Relaxed point defects in V5Si3 (I4/mcm)

Each is one defect in a periodic cell, named by the atoms that it adds and removes. Nearby atoms may have rearranged, and its site needn't be the most stable one. Unless it was free, the lattice is the bulk crystal's, which may come from another functional.

One interstitial N atom (NSi24V40), relaxed in PBEsol with the lattice free:
65
Lattice="-0.026 0.026 9.358 -0.0071 -9.3201 4.6535 9.3201 0.0071 4.6535" pbc="T T T"
V 0.729 -2.103 2.316
Si 3.113 -1.551 2.341
V 0.024 -4.7 3.468
V 4.651 -0.001 3.518
V 0.668 -7.228 4.663
V 2.551 -5.344 4.663
Si 1.533 -3.107 4.656
V 3.96 -2.568 4.66
Si 6.207 -1.557 4.695
V 2.085 -0.697 4.677
Si 4.647 -4.663 5.822
Si 9.314 0.004 5.822
V 4.649 0.001 5.854
Si 7.853 -3.203 6.764
V 2.085 -8.625 6.981
Si 6.194 -7.782 6.995
V 3.948 -6.762 6.981
Si 1.527 -6.204 6.993
V 6.746 -5.398 6.97
V 2.54 -3.954 6.988
V 0.665 -2.083 7.005
Si 3.091 -1.544 7.009
V 5.333 -2.579 7.072
V 7.23 -0.683 7.072
Si 0.004 -9.29 8.159
Si 4.614 -4.68 8.159
N 6.972 -2.322 8.159
V 6.715 -3.961 9.246
V 8.611 -2.065 9.246
V 7.212 -8.629 9.313
Si 3.091 -7.767 9.326
V 0.669 -7.209 9.338
V 5.34 -6.754 9.331
Si 7.75 -6.203 9.309
V 2.532 -5.346 9.338
Si 1.512 -3.1 9.323
V 3.896 -2.548 9.349
V 2.071 -0.679 9.351
Si 6.091 -1.441 9.554
V 0.039 -4.716 10.476
Si 4.631 -4.647 10.496
V 9.295 -4.645 10.464
Si 9.298 0.019 10.496
V 8.597 -7.209 11.641
Si 7.737 -3.087 11.624
V 2.067 -8.626 11.656
Si 6.187 -7.761 11.662
V 3.95 -6.743 11.656
Si 1.547 -6.224 11.702
V 6.726 -5.334 11.658
V 2.528 -3.946 11.672
V 5.32 -2.556 11.693
V 7.207 -0.67 11.693
Si -0.025 -9.294 12.838
Si 4.617 -4.651 12.838
V 9.293 -4.643 12.8
V 4.594 -9.271 12.85
V 7.191 -8.566 14.002
Si 3.044 -7.721 13.975
V 5.322 -6.741 14.004
Si 7.743 -6.182 13.977
V 6.712 -3.948 13.983
V 8.598 -2.061 13.983
V 4.552 -9.229 15.2
V 8.589 -7.197 16.325
